Relaxed structures: P213 PtAl(110) on F-43m ZnS(110)

2 cells of PtAl(110) on 3 of ZnS(110), with [1-10] along [1-1-2]; the film is strained by −4.5% and −4.5% in the plane and +5.3% along its normal. The learned potential PET-MAD placed the film on the substrate, for up to three pairs of terminations. DFT then relaxed up to 6 Å on each side of the interface, with the rest of the substrate held and the rest of the film rigid, and the same atoms of each slab alone.

The interface (32 Al, 32 Pt, 30 S and 30 Zn atoms), relaxed in r2SCAN+rVV10:
124
Lattice="3.7975 5.3705 0 -7.595 5.3705 0 0 0 46.08" pbc="T T F"
S -3.799 4.121 6.761
S -0.002 4.121 6.761
S -3.799 9.491 6.761
Zn -1.902 3.067 7.326
Zn 1.896 3.067 7.326
Zn -1.902 8.438 7.326
Zn -3.796 5.366 8.701
Zn 0.002 5.366 8.701
Zn -3.796 10.737 8.701
S -1.898 1.343 8.803
S -5.695 6.714 8.803
S -1.898 6.714 8.803
Zn -1.898 2.696 10.709
Zn 1.9 2.696 10.709
S -3.796 4.047 10.66
S 0.001 4.047 10.66
Zn -1.898 8.066 10.709
S -3.796 9.418 10.66
Zn 0 0 12.58
S -1.899 1.343 12.58
Zn -3.798 5.37 12.58
Zn 0 5.37 12.58
S -5.696 6.713 12.58
S -1.899 6.713 12.58
Zn -1.899 2.685 14.478
Zn 1.899 2.685 14.478
S -3.797 4.028 14.478
S 0 4.028 14.478
Zn -1.899 8.056 14.478
S -3.798 9.398 14.478
Zn 0 0 16.377
S -1.899 1.343 16.377
Zn -3.798 5.37 16.377
Zn 0 5.37 16.377
S -5.696 6.713 16.377
S -1.899 6.713 16.377
Zn -1.899 2.685 18.276
Zn 1.899 2.685 18.276
S -3.797 4.028 18.276
S 0 4.028 18.276
Zn -1.899 8.056 18.276
S -3.798 9.398 18.276
S -1.854 1.334 20.129
Zn 0.02 5.444 20.121
S -5.688 6.652 20.097
Zn -3.806 5.33 20.21
S -1.924 6.708 20.209
Zn -3.781 10.666 20.262
Zn -1.923 2.851 21.862
S 0.093 3.976 21.907
Zn -5.567 7.998 21.928
S -3.87 4.013 22.131
Zn -1.932 8.012 22.141
S -3.781 9.449 22.266
S -1.967 1.556 23.716
S -5.598 6.647 23.803
Zn 0.854 4.779 23.854
S -2.07 6.467 24.037
Zn -0.118 0.341 24.368
Zn -3.896 4.919 24.381
Al -4.959 8.015 25.57
Al -0.96 5.403 25.694
Al -2.29 1.917 25.986
Al -6.142 4.561 26.245
Pt 1.412 4.682 26.25
Pt -2.533 7.527 26.195
Pt -3.848 3.712 26.668
Pt -0.109 0.953 26.93
Pt -1.046 3.627 27.329
Pt -4.849 6.331 27.434
Pt -0.247 6.395 27.886
Al -2.611 5.517 28.025
Pt -4.058 9.031 28.002
Al 1.166 2.823 28.074
Al 2.009 5.568 28.71
Al -1.741 8.254 28.654
Al -2.754 2.852 29.087
Al -6.552 5.53 29.172
Al -0.446 4.576 29.757
Al -4.231 7.244 29.818
Pt -0.467 2.053 29.874
Pt -4.232 4.717 29.86
Pt 1.817 3.693 30.509
Pt -1.967 6.376 30.49
Pt 0.887 6.402 30.974
Pt -2.896 9.078 30.987
Pt -2.107 3.724 31.603
Pt -5.905 6.409 31.603
Al 3.133 5.563 31.698
Al -0.665 8.248 31.698
Al 0.151 2.911 32.345
Al -3.646 5.596 32.345
Al -0.817 5.564 32.765
Al -4.614 8.25 32.765
Al -2.324 1.89 33.414
Al -6.121 4.575 33.414
Pt 1.468 4.745 33.499
Pt -2.33 7.431 33.499
Pt -0.066 1.026 34.126
Pt -3.863 3.711 34.126
Pt -0.993 3.738 34.576
Pt -4.791 6.423 34.576
Pt -0.203 6.415 35.214
Pt -4.001 9.1 35.214
Al 1.251 2.903 35.307
Al -2.546 5.588 35.307
Al 2.059 5.598 35.988
Al -1.738 8.283 35.988
Al -2.689 2.892 36.357
Al -6.486 5.577 36.357
Pt -0.394 2.116 37.008
Pt -4.191 4.801 37.008
Al -0.386 4.648 37.092
Al -4.184 7.333 37.092
Pt 1.886 3.76 37.84
Pt -1.911 6.445 37.84
Pt 0.979 6.457 38.199
Pt -2.819 9.142 38.199
Pt -2.146 3.775 38.801
Pt -5.944 6.46 38.801
Al 3.164 5.579 38.907
Al -0.634 8.264 38.907
Al 0.126 2.988 39.384
Al -3.672 5.673 39.384

The strained slab of P213 PtAl(110) alone (32 Al and 32 Pt atoms), relaxed in r2SCAN+rVV10:
64
Lattice="3.7975 5.3705 0 -7.595 5.3705 0 0 0 26.88" pbc="T T F"
Al -0.87 5.585 6.529
Al -4.667 8.271 6.528
Al -2.313 1.836 7.032
Al -6.11 4.521 7.032
Pt 1.409 4.744 7.17
Pt -2.389 7.43 7.17
Pt -0.074 0.913 7.78
Pt -3.871 3.598 7.78
Pt -1.02 3.642 8.122
Pt -4.817 6.327 8.122
Al 1.184 2.803 8.866
Al -2.614 5.489 8.866
Pt -0.232 6.346 8.935
Pt -4.03 9.031 8.935
Al 2.059 5.566 9.591
Al -1.738 8.251 9.591
Al -2.71 2.87 9.995
Al -6.508 5.556 9.995
Al -0.431 4.544 10.659
Al -4.228 7.229 10.659
Pt -0.435 2.049 10.76
Pt -4.232 4.734 10.76
Pt 1.835 3.686 11.37
Pt -1.963 6.372 11.37
Pt 0.898 6.402 11.864
Pt -2.899 9.088 11.864
Pt -2.101 3.724 12.485
Pt -5.899 6.409 12.485
Al 3.139 5.563 12.581
Al -0.658 8.248 12.581
Al 0.158 2.911 13.228
Al -3.64 5.596 13.228
Al -0.811 5.564 13.648
Al -4.608 8.249 13.648
Al -2.318 1.89 14.297
Al -6.115 4.575 14.297
Pt 1.474 4.745 14.382
Pt -2.324 7.43 14.382
Pt -0.059 1.026 15.009
Pt -3.857 3.711 15.009
Pt -0.987 3.738 15.459
Pt -4.785 6.423 15.459
Pt -0.197 6.415 16.097
Pt -3.994 9.1 16.097
Al 1.258 2.902 16.189
Al -2.54 5.588 16.189
Al 2.066 5.597 16.871
Al -1.732 8.282 16.871
Al -2.682 2.892 17.24
Al -6.48 5.577 17.24
Pt -0.387 2.116 17.891
Pt -4.185 4.801 17.891
Al -0.38 4.647 17.974
Al -4.177 7.333 17.974
Pt 1.893 3.759 18.723
Pt -1.905 6.445 18.723
Pt 0.985 6.457 19.082
Pt -2.812 9.142 19.082
Pt -2.14 3.774 19.684
Pt -5.938 6.46 19.684
Al 3.17 5.578 19.79
Al -0.627 8.264 19.79
Al 0.132 2.988 20.267
Al -3.665 5.673 20.267

The interface (32 Al, 32 Pt, 30 S and 30 Zn atoms), relaxed in r2SCAN+rVV10:
124
Lattice="3.7975 5.3705 0 -7.595 5.3705 0 0 0 46.08" pbc="T T F"
S -3.799 4.121 6.792
S -0.002 4.121 6.792
S -3.799 9.491 6.792
Zn -1.902 3.067 7.358
Zn 1.896 3.067 7.358
Zn -1.902 8.438 7.358
Zn -3.796 5.366 8.733
Zn 0.002 5.366 8.733
Zn -3.796 10.737 8.733
S -1.898 1.343 8.834
S -5.695 6.714 8.834
S -1.898 6.714 8.834
Zn -1.898 2.696 10.74
Zn 1.9 2.696 10.74
S -3.796 4.047 10.691
S 0.001 4.047 10.691
Zn -1.898 8.066 10.74
S -3.796 9.418 10.691
Zn 0 0 12.611
S -1.899 1.343 12.611
Zn -3.798 5.37 12.611
Zn 0 5.37 12.611
S -5.696 6.713 12.611
S -1.899 6.713 12.611
Zn -1.899 2.685 14.51
Zn 1.899 2.685 14.51
S -3.797 4.028 14.51
S 0 4.028 14.51
Zn -1.899 8.056 14.51
S -3.798 9.398 14.51
Zn 0 0 16.409
S -1.899 1.343 16.409
Zn -3.798 5.37 16.409
Zn 0 5.37 16.409
S -5.696 6.713 16.409
S -1.899 6.713 16.409
Zn -1.899 2.685 18.307
Zn 1.899 2.685 18.307
S -3.797 4.028 18.307
S 0 4.028 18.307
Zn -1.899 8.056 18.307
S -3.798 9.398 18.307
Zn -3.796 5.415 20.146
S -5.735 6.665 20.143
S -1.865 1.363 20.23
Zn 0.01 5.421 20.185
S -1.908 6.745 20.226
Zn -3.829 10.691 20.261
S -3.783 3.974 21.935
Zn 1.829 2.6 22.04
Zn -1.8 2.784 22.07
S 0.083 4.119 22.097
Zn -1.942 8.12 22.136
S -3.909 9.339 22.21
S -5.771 6.342 23.66
Zn -3.694 5.305 23.783
S -1.78 6.646 23.947
Zn 0.183 5.317 24.131
S -1.974 1.899 24.198
Zn 3.021 4.466 24.402
Pt 0.379 1.134 25.543
Pt -3.478 3.609 25.661
Pt 1.163 3.909 26.029
Al -5.011 5.559 26.173
Pt -2.64 6.534 26.186
Al -1.159 2.946 26.267
Al -4.166 8.41 26.822
Al -0.298 5.683 26.9
Al 2.479 5.67 27.25
Al -1.371 8.327 27.333
Al 0.975 2.01 27.89
Al -2.839 4.642 27.916
Pt -6.633 4.836 28.003
Pt -2.82 2.125 28.053
Pt -4.35 6.483 28.607
Pt -0.568 3.794 28.705
Pt 2.305 3.826 29.129
Pt -1.504 6.482 29.149
Pt -0.686 1.135 29.766
Pt -4.483 3.811 29.767
Al -3.073 8.364 29.847
Al 0.741 5.66 29.878
Al -2.214 3.018 30.522
Al -6.005 5.724 30.476
Al 0.62 2.995 30.918
Al -3.198 5.681 30.912
Al 2.902 4.709 31.576
Al -0.895 7.394 31.576
Pt -0.902 4.879 31.662
Pt -4.699 7.564 31.662
Pt 1.363 6.527 32.295
Pt -2.434 9.212 32.295
Pt 0.432 1.173 32.77
Pt -3.366 3.858 32.77
Pt 1.22 3.858 33.389
Pt -2.578 6.543 33.389
Al -1.135 3.012 33.485
Al -4.933 5.697 33.485
Al -0.3 5.738 34.143
Al -4.098 8.423 34.143
Al 2.525 5.729 34.527
Al -1.272 8.414 34.527
Al 1.018 2.028 35.203
Al -2.779 4.713 35.203
Pt -2.783 2.213 35.312
Pt -6.58 4.898 35.312
Pt -0.516 3.847 35.894
Pt -4.313 6.532 35.894
Pt 2.303 3.924 36.314
Pt -1.494 6.61 36.314
Pt -0.642 1.204 37.041
Pt -4.439 3.889 37.041
Al 0.711 5.739 37.121
Al -3.086 8.425 37.121
Al -2.145 3.176 37.82
Al -5.942 5.861 37.82
Al 0.65 2.999 38.267
Al -3.148 5.684 38.267
Al 2.826 4.772 38.837
Al -0.972 7.458 38.837
Pt -0.829 4.944 38.947
Pt -4.627 7.629 38.947
Pt 1.327 6.67 39.348
Pt -2.47 9.355 39.348

The strained slab of P213 PtAl(110) alone (32 Al and 32 Pt atoms), relaxed in r2SCAN+rVV10:
64
Lattice="3.7975 5.3705 0 -7.595 5.3705 0 0 0 26.88" pbc="T T F"
Pt 0.291 1.14 6.611
Pt -3.506 3.826 6.611
Pt 1.2 3.801 6.995
Pt -2.597 6.486 6.995
Al -1.19 3.08 7.122
Al -4.988 5.765 7.122
Al -0.289 5.717 7.633
Al -4.086 8.402 7.633
Al 2.425 5.604 8.139
Al -1.373 8.29 8.139
Al 0.954 2.076 8.816
Al -2.844 4.761 8.816
Pt -2.807 2.152 8.888
Pt -6.604 4.837 8.888
Pt -0.616 3.854 9.642
Pt -4.414 6.539 9.642
Pt 2.334 3.85 10.063
Pt -1.464 6.535 10.063
Pt -0.682 1.15 10.616
Pt -4.479 3.835 10.616
Al 0.749 5.689 10.771
Al -3.049 8.374 10.771
Al -2.232 3.022 11.427
Al -6.029 5.707 11.427
Al 0.615 2.996 11.823
Al -3.183 5.681 11.823
Al 2.896 4.713 12.49
Al -0.901 7.398 12.49
Pt -0.907 4.883 12.575
Pt -4.705 7.568 12.575
Pt 1.358 6.531 13.208
Pt -2.44 9.216 13.208
Pt 0.426 1.177 13.684
Pt -3.371 3.862 13.684
Pt 1.214 3.862 14.303
Pt -2.583 6.547 14.303
Al -1.141 3.016 14.399
Al -4.938 5.701 14.399
Al -0.306 5.742 15.056
Al -4.103 8.427 15.056
Al 2.52 5.732 15.44
Al -1.278 8.418 15.44
Al 1.013 2.032 16.117
Al -2.785 4.717 16.117
Pt -2.788 2.217 16.226
Pt -6.586 4.902 16.226
Pt -0.521 3.851 16.807
Pt -4.319 6.536 16.807
Pt 2.298 3.928 17.227
Pt -1.5 6.613 17.227
Pt -0.647 1.208 17.955
Pt -4.445 3.893 17.955
Al 0.706 5.743 18.034
Al -3.092 8.428 18.034
Al -2.15 3.18 18.734
Al -5.947 5.865 18.734
Al 0.644 3.003 19.181
Al -3.153 5.688 19.181
Al 2.82 4.776 19.751
Al -0.977 7.461 19.751
Pt -0.835 4.948 19.86
Pt -4.632 7.633 19.86
Pt 1.322 6.674 20.262
Pt -2.476 9.359 20.262

The interface (32 Al, 32 Pt, 30 S and 30 Zn atoms), relaxed in r2SCAN+rVV10:
124
Lattice="3.7975 5.3705 0 -7.595 5.3705 0 0 0 46.08" pbc="T T F"
S -3.799 4.121 6.777
S -0.002 4.121 6.777
S -3.799 9.491 6.777
Zn -1.902 3.067 7.342
Zn 1.896 3.067 7.342
Zn -1.902 8.438 7.342
Zn -3.796 5.366 8.717
Zn 0.002 5.366 8.717
Zn -3.796 10.737 8.717
S -1.898 1.343 8.818
S -5.695 6.714 8.818
S -1.898 6.714 8.818
Zn -1.898 2.696 10.725
Zn 1.9 2.696 10.725
S -3.796 4.047 10.675
S 0.001 4.047 10.675
Zn -1.898 8.066 10.725
S -3.796 9.418 10.675
Zn 0 0 12.595
S -1.899 1.343 12.595
Zn -3.798 5.37 12.595
Zn 0 5.37 12.595
S -5.696 6.713 12.595
S -1.899 6.713 12.595
Zn -1.899 2.685 14.494
Zn 1.899 2.685 14.494
S -3.797 4.028 14.494
S 0 4.028 14.494
Zn -1.899 8.056 14.494
S -3.798 9.398 14.494
Zn 0 0 16.393
S -1.899 1.343 16.393
Zn -3.798 5.37 16.393
Zn 0 5.37 16.393
S -5.696 6.713 16.393
S -1.899 6.713 16.393
Zn -1.899 2.685 18.292
Zn 1.899 2.685 18.292
S -3.797 4.028 18.292
S 0 4.028 18.292
Zn -1.899 8.056 18.292
S -3.798 9.398 18.292
S -1.885 6.67 20.13
Zn 0.003 0.04 20.171
Zn 0.01 5.33 20.211
Zn -3.799 5.351 20.233
S -5.678 6.721 20.184
S 1.878 6.708 20.181
Zn -1.872 8.169 21.852
Zn -1.934 2.688 22.064
S -0.016 3.973 22.109
Zn -5.639 8.073 22.074
S -3.766 9.441 22.052
S -3.787 4.06 22.193
S -2.052 6.753 23.707
Zn -0.129 5.424 23.911
S 1.923 6.543 23.879
S -5.607 6.792 23.965
Zn -7.332 5.254 24.058
Zn -3.914 5.194 24.356
Al -1.865 7.934 25.665
Al 1.966 5.246 25.842
Pt 1.815 2.785 25.892
Pt -1.774 5.349 25.924
Pt -3.391 9.707 26.438
Pt 0.379 7.006 26.598
Pt -4.279 4.338 26.76
Pt -0.49 1.697 26.958
Al -5.851 6.15 27.531
Pt -3.493 7.029 27.477
Al -2.089 3.53 27.58
Pt 0.319 4.336 27.578
Al -1.246 6.219 28.299
Al -5.004 8.874 28.277
Al -2.174 8.882 28.635
Al 1.623 6.206 28.708
Al 0.097 2.516 29.333
Al -3.729 5.221 29.273
Pt -7.487 5.35 29.449
Pt -3.717 2.724 29.478
Pt -1.454 4.347 30.036
Pt -5.244 7.017 30.043
Pt -2.384 7.053 30.546
Pt 1.425 4.363 30.553
Pt -1.573 1.687 31.139
Pt -5.375 4.376 31.171
Al -0.151 6.21 31.262
Al -3.948 8.887 31.262
Al -3.105 3.578 31.905
Al -6.902 6.263 31.905
Al -0.275 3.546 32.325
Al -4.073 6.231 32.325
Al 2.015 5.242 32.974
Al -1.782 7.927 32.974
Pt -1.789 5.412 33.06
Pt -5.586 8.097 33.06
Pt 0.477 7.06 33.693
Pt -3.321 9.745 33.693
Pt -0.452 1.717 34.141
Pt -4.249 4.402 34.141
Pt 0.347 4.402 34.784
Pt -3.451 7.088 34.784
Al -2.014 3.559 34.86
Al -5.812 6.244 34.86
Al -1.184 6.288 35.546
Al -4.981 8.973 35.546
Al 1.659 6.24 35.929
Al -2.139 8.925 35.929
Al 0.166 2.597 36.575
Al -3.631 5.283 36.575
Pt -3.649 2.768 36.655
Pt -7.446 5.453 36.655
Pt -1.363 4.413 37.323
Pt -5.161 7.099 37.323
Pt 1.557 4.4 37.898
Pt -2.24 7.085 37.898
Pt -1.554 1.683 38.482
Pt -5.351 4.368 38.482
Al -0.064 6.222 38.492
Al -3.861 8.908 38.492
Al -3.046 3.547 39.065
Al -6.843 6.232 39.065
Al -0.023 3.36 39.372
Al -3.821 6.045 39.372

The strained slab of P213 PtAl(110) alone (32 Al and 32 Pt atoms), relaxed in r2SCAN+rVV10:
64
Lattice="3.7975 5.3705 0 -7.595 5.3705 0 0 0 26.88" pbc="T T F"
Al 2.024 5.243 6.589
Al -1.773 7.928 6.589
Pt 1.957 2.8 6.875
Pt -1.84 5.485 6.876
Pt 0.463 6.99 7.321
Pt -3.334 9.675 7.321
Pt -0.459 1.669 7.711
Pt -4.256 4.355 7.711
Al -2.054 3.473 8.387
Pt 0.313 4.344 8.396
Al -5.852 6.159 8.387
Pt -3.484 7.029 8.396
Al -1.176 6.222 9.149
Al -4.974 8.907 9.149
Al 1.645 6.216 9.506
Al -2.153 8.902 9.506
Al 0.1 2.522 10.147
Al -3.697 5.207 10.147
Pt -3.684 2.696 10.312
Pt -7.482 5.381 10.312
Pt -1.437 4.34 10.884
Pt -5.235 7.026 10.883
Pt 1.43 4.365 11.376
Pt -2.368 7.051 11.376
Pt -1.563 1.687 11.995
Pt -5.36 4.372 11.995
Al -0.141 6.208 12.109
Al -3.938 8.894 12.109
Al -3.092 3.579 12.746
Al -6.89 6.264 12.746
Al -0.263 3.547 13.166
Al -4.061 6.232 13.166
Al 2.027 5.243 13.816
Al -1.77 7.928 13.816
Pt -1.776 5.413 13.901
Pt -5.574 8.099 13.901
Pt 0.489 7.061 14.534
Pt -3.309 9.746 14.534
Pt -0.44 1.718 14.982
Pt -4.237 4.403 14.982
Pt 0.359 4.404 15.625
Pt -3.438 7.089 15.625
Al -2.002 3.56 15.701
Al -5.8 6.245 15.701
Al -1.172 6.29 16.387
Al -4.969 8.975 16.387
Al 1.671 6.242 16.77
Al -2.127 8.927 16.77
Al 0.178 2.599 17.415
Al -3.619 5.284 17.415
Pt -3.637 2.769 17.496
Pt -7.434 5.455 17.496
Pt -1.351 4.415 18.164
Pt -5.149 7.1 18.164
Pt 1.569 4.402 18.739
Pt -2.228 7.087 18.739
Pt -1.542 1.684 19.323
Pt -5.339 4.37 19.323
Al -0.052 6.224 19.332
Al -3.849 8.909 19.332
Al -3.034 3.548 19.906
Al -6.831 6.234 19.906
Al -0.011 3.361 20.213
Al -3.808 6.046 20.213
